Relaxed surfaces of Ba2Ga3Ge (Pmm2)

Miller indices refer to the conventional cell with roughly a = 13.1 Å, b = 5.1 Å, c = 7.5 Å. A slab's termination, or an adsorbate's site, needn't be the most stable one. Unless it was free, the lattice is the bulk crystal's, which may come from another functional.

A (012) slab (24 Ba, 36 Ga and 12 Ge atoms), relaxed in r2SCAN+rVV10 with the first 36 atoms held:
72
Lattice="12.6538 0 0 0 13.0928 0 0 0 25.9215" pbc="T T F"
Ge 12.311 2.167 10.937
Ga 5.991 4.359 10.947
Ga 12.304 6.546 10.927
Ga 5.991 8.734 10.947
Ge 12.311 10.925 10.937
Ge 5.995 0 10.952
Ba 9.504 0 11.418
Ba 3.179 2.162 11.42
Ba 3.179 10.931 11.42
Ba 9.546 4.344 11.475
Ba 3.22 6.546 11.476
Ba 9.546 8.749 11.475
Ga 0.407 0 11.948
Ga 6.723 2.204 11.934
Ga 6.723 10.888 11.934
Ga 0.421 4.381 11.967
Ga 6.739 6.546 11.955
Ga 0.421 8.712 11.967
Ge 1.913 0 13.979
Ge 8.229 2.167 13.965
Ga 1.91 4.359 13.974
Ga 8.222 6.546 13.955
Ga 1.91 8.734 13.974
Ge 8.229 10.925 13.965
Ba 5.422 0 14.445
Ba 11.751 2.162 14.447
Ba 11.751 10.931 14.447
Ba 5.465 4.344 14.502
Ba 11.792 6.546 14.503
Ba 5.465 8.749 14.502
Ga 8.979 0 14.975
Ga 2.642 2.204 14.961
Ga 8.993 4.381 14.994
Ga 2.657 6.546 14.982
Ga 8.993 8.712 14.994
Ga 2.642 10.888 14.961
Ge 3.497 2.162 8.042
Ge 3.497 10.931 8.042
Ge 9.802 0 8.062
Ga 9.818 4.362 8.184
Ga 3.476 6.546 8.167
Ga 9.818 8.731 8.184
Ba 0.825 0 8.254
Ba 7.123 2.121 8.255
Ba 0.822 4.295 8.289
Ba 7.102 6.546 8.325
Ba 0.822 8.798 8.289
Ba 7.123 10.972 8.255
Ga 10.788 6.546 8.849
Ga 10.711 2.13 8.911
Ga 4.402 4.307 8.923
Ga 4.402 8.786 8.923
Ga 10.711 10.963 8.911
Ga 4.349 0 8.96
Ge 10.522 0 16.995
Ge 4.192 2.157 16.993
Ge 4.192 10.936 16.993
Ga 10.497 4.349 17.057
Ga 4.153 6.546 17.053
Ga 10.497 8.743 17.057
Ba 1.546 0 17.561
Ba 7.866 2.171 17.621
Ba 7.866 10.922 17.621
Ga 11.534 2.182 17.745
Ba 1.546 4.346 17.661
Ba 7.844 6.546 17.735
Ga 11.455 6.546 17.731
Ba 1.546 8.747 17.661
Ga 11.534 10.911 17.745
Ga 5.268 0 17.803
Ga 5.19 4.363 17.774
Ga 5.19 8.729 17.774

A (311) slab (24 Ba, 36 Ga and 12 Ge atoms), relaxed in r2SCAN+rVV10 with the first 36 atoms held:
72
Lattice="9.0911 0 0 -0.5693 18.1993 0 0 0 25.9366" pbc="T T F"
Ga 0.267 3.452 10.931
Ga 3.426 0.406 10.952
Ga 6.247 6.494 10.954
Ga 3.107 9.55 10.962
Ga 0.017 12.563 10.975
Ga 5.97 15.59 10.958
Ba 2.717 6.018 11.446
Ba 8.685 9.036 11.433
Ba 5.845 2.999 11.461
Ba 5.617 12.043 11.461
Ba 2.493 15.09 11.475
Ba 8.457 18.139 11.489
Ge 2.364 2.496 11.974
Ge 8.345 5.512 11.971
Ge 5.204 8.542 11.953
Ga 2.089 11.577 11.965
Ga 8.034 14.623 11.959
Ga 4.929 17.651 11.972
Ga 6.517 0.525 13.963
Ga 3.406 3.567 13.985
Ga 0.267 6.623 13.994
Ga 6.267 9.636 14.007
Ga 3.13 12.663 13.989
Ga 0.017 15.679 13.983
Ba 3.004 0.072 14.493
Ba 8.968 3.092 14.478
Ba 5.845 6.109 14.465
Ba 2.776 9.116 14.492
Ba -0.348 12.163 14.507
Ba 5.617 15.212 14.52
Ge 5.504 2.585 15.002
Ge 2.364 5.615 14.985
Ga 8.339 8.65 14.996
Ga 5.194 11.697 14.99
Ga 2.089 14.724 15.003
Ge 8.045 17.769 15.005
Ga 2.866 6.145 8.11
Ga -0.231 9.159 8.117
Ga 0.139 0.172 8.235
Ga 6.027 3.157 8.161
Ga 5.796 12.216 8.162
Ga 2.756 15.331 8.233
Ba 2.647 2.766 8.284
Ba 8.572 5.784 8.288
Ba 5.462 8.803 8.334
Ba 2.346 11.82 8.314
Ba 8.356 14.858 8.315
Ba 5.234 17.936 8.253
Ga 8.291 2.384 8.903
Ge 5.161 5.41 8.939
Ge 2.077 8.419 8.926
Ge 8.079 11.439 8.904
Ga 4.987 14.469 8.855
Ga 1.811 17.531 8.871
Ga 0.666 0.736 16.969
Ga 6.64 3.719 16.999
Ga 3.482 6.722 17.041
Ga 6.232 12.896 17.031
Ga 3.172 15.912 16.972
Ga 0.288 9.761 17.081
Ba 6.213 0.244 17.659
Ba 3.105 3.251 17.657
Ba 0.036 6.245 17.693
Ba 5.966 9.346 17.709
Ba 2.865 12.441 17.686
Ba -0.324 15.496 17.658
Ga 5.715 5.933 17.804
Ga 2.525 8.935 17.76
Ga 8.46 11.968 17.756
Ge 8.787 2.842 17.864
Ge 5.356 15.051 17.891
Ge 2.25 18.056 17.888

A (211) slab (36 Ba, 54 Ga and 18 Ge atoms), relaxed in r2SCAN+rVV10 with the first 42 atoms held:
108
Lattice="15.9395 0 0 3.8896 17.7612 0 0 0 26.4294" pbc="T T F"
Ga 1.969 2.46 11.444
Ga 7.928 5.432 11.432
Ba 5.9 8.371 11.443
Ga 3.914 11.34 11.444
Ga 9.872 14.313 11.432
Ba 7.845 17.251 11.443
Ga 14.358 0.073 12.018
Ga 4.36 3.035 12.008
Ba 2.309 5.959 12.022
Ga 16.303 8.954 12.018
Ga 6.305 11.915 12.008
Ba 4.254 14.84 12.022
Ga 0.769 0.601 12.607
Ba 14.707 3.593 12.58
Ga 12.701 6.528 12.605
Ga 2.714 9.482 12.607
Ba 16.652 12.474 12.58
Ga 14.646 15.409 12.605
Ba 11.149 1.175 13.181
Ga 9.116 4.129 13.175
Ge 15.076 7.076 13.187
Ba 13.094 10.056 13.181
Ga 11.061 13.01 13.175
Ge 17.021 15.957 13.187
Ga 5.526 1.681 13.788
Ge 11.505 4.643 13.794
Ba 9.535 7.634 13.783
Ga 7.471 10.561 13.788
Ge 13.45 13.524 13.794
Ba 11.48 16.515 13.783
Ge 7.951 2.238 14.384
Ba 5.928 5.167 14.406
Ga 3.917 8.153 14.381
Ge 9.896 11.118 14.384
Ba 7.873 14.047 14.406
Ga 5.862 17.033 14.381
Ba 2.336 2.753 14.986
Ga 16.289 5.722 14.988
Ga 6.307 8.695 14.975
Ba 4.28 11.633 14.986
Ga 18.233 14.603 14.988
Ga 8.252 17.576 14.975
Ba 7.421 5.554 7.908
Ga 5.392 8.339 8.043
Ga 7.291 17.266 8.012
Ba 5.836 11.791 8.43
Ba 3.688 2.943 8.453
Ga 9.615 16.682 8.533
Ga 7.737 8.69 8.734
Ga 3.853 14.789 8.749
Ga 1.797 5.986 8.753
Ba 0.274 0.479 8.949
Ba 2.215 9.363 8.903
Ga 4.306 6.243 8.974
Ga 6.358 15.182 9.034
Ga 14.2 3.553 9.269
Ga 16.157 12.424 9.282
Ba 14.588 6.924 9.556
Ge 18.657 12.706 9.635
Ba 16.588 15.798 9.577
Ge 16.677 3.839 9.657
Ga 10.644 1.132 9.813
Ga 12.609 10.015 9.817
Ba 13.01 13.338 10.058
Ge 13.143 1.414 10.227
Ba 11.139 4.418 10.231
Ga 9.223 7.32 10.194
Ge 15.086 10.301 10.248
Ga 11.131 16.205 10.36
Ga 5.605 4.784 10.675
Ba 7.511 1.862 10.833
Ba 9.487 10.838 10.801
Ge 13.531 16.772 10.832
Ge 11.558 7.929 10.885
Ga 7.504 13.777 10.852
Ga 12.702 3.221 15.532
Ga 14.67 12.105 15.524
Ga 4.665 15.162 15.554
Ba 14.652 0.293 15.712
Ga 2.696 6.362 15.651
Ba 16.579 9.23 15.66
Ga 9.182 0.817 16.074
Ga 11.12 9.706 16.08
Ga 17.072 12.686 16.119
Ga 15.012 3.859 16.221
Ba 13.067 6.826 16.189
Ba 15.092 15.687 16.314
Ge 11.544 1.296 16.599
Ge 13.487 10.175 16.6
Ga 7.588 7.333 16.686
Ga 9.537 16.203 16.663
Ba 9.619 4.357 16.874
Ba 11.577 13.243 16.858
Ge 11.957 16.611 17.142
Ge 9.992 7.748 17.169
Ga 6.091 13.832 17.239
Ba 8.084 10.818 17.349
Ga 4.046 4.93 17.376
Ba 6.137 1.893 17.492
Ga 0.585 2.373 17.658
Ge 6.481 5.318 17.719
Ga 18.299 11.159 17.805
Ge 8.486 14.206 17.763
Ba 4.506 8.263 17.891
Ba 6.4 17.132 18.037
Ga 4.198 12.736 18.249
Ga 2.959 2.822 18.341
Ba 16.868 5.548 18.475

A (310) slab (24 Ba, 36 Ga and 12 Ge atoms), relaxed in r2SCAN+rVV10 with the first 36 atoms held:
72
Lattice="7.5381 0 0 0 20.0957 0 0 0 27.4201" pbc="T T F"
Ga 0.02 1.821 11.213
Ga 2.519 1.835 11.23
Ba 1.223 5.194 11.241
Ge 2.525 8.53 11.226
Ga 7.534 8.53 11.226
Ba 1.223 11.866 11.211
Ga 0.02 15.24 11.239
Ga 2.519 15.225 11.222
Ba 1.293 18.578 11.226
Ga 3.748 3.239 12.865
Ge 6.276 3.263 12.893
Ba 4.99 6.603 12.882
Ge 6.276 9.942 12.87
Ga 3.748 9.966 12.898
Ba 5.061 13.288 12.866
Ga 3.774 16.651 12.882
Ga 6.264 16.651 12.882
Ba 5.061 20.013 12.897
Ge 2.525 4.675 14.537
Ga 7.534 4.675 14.537
Ba 1.223 8.011 14.522
Ga 0.02 11.385 14.55
Ga 2.519 11.37 14.533
Ba 1.293 14.723 14.537
Ga 0.02 18.061 14.524
Ga 2.519 18.076 14.541
Ba 1.223 1.339 14.552
Ba 4.99 2.748 16.192
Ga 3.748 6.111 16.209
Ge 6.276 6.087 16.181
Ba 5.061 9.433 16.177
Ga 3.774 12.795 16.192
Ga 6.264 12.795 16.192
Ba 5.061 16.158 16.208
Ga 3.748 19.479 16.176
Ge 6.276 19.504 16.204
Ba 1.358 2.37 7.73
Ba 1.284 8.96 7.79
Ba 1.315 15.438 7.832
Ga 2.635 18.804 7.846
Ga 2.584 5.565 7.937
Ge 2.512 12.226 8.034
Ga 0.105 5.598 8.178
Ga 0.066 12.132 8.182
Ga 0.28 19.277 8.178
Ba 4.965 10.443 9.444
Ga 6.192 0.45 9.52
Ba 5.042 3.766 9.471
Ga 3.739 7.093 9.539
Ge 6.288 13.838 9.536
Ba 5.099 17.124 9.456
Ga 3.674 0.353 9.557
Ge 6.276 7.168 9.568
Ga 3.768 13.775 9.575
Ga 0 0.852 17.839
Ga -0.001 14.25 17.817
Ge 2.518 0.748 17.896
Ga 2.424 7.452 17.901
Ga 7.449 7.56 17.873
Ga 2.474 14.169 17.904
Ba 1.204 4.148 17.975
Ba 1.324 10.849 17.961
Ba 1.219 17.578 17.993
Ga 4.046 8.731 19.217
Ga 3.919 15.724 19.206
Ga 3.81 2.451 19.253
Ge 6.272 2.329 19.379
Ge 6.303 15.794 19.441
Ba 5.054 19.161 19.549
Ga 6.404 9.146 19.597
Ba 5.166 12.497 19.601
Ba 5.14 5.517 19.671
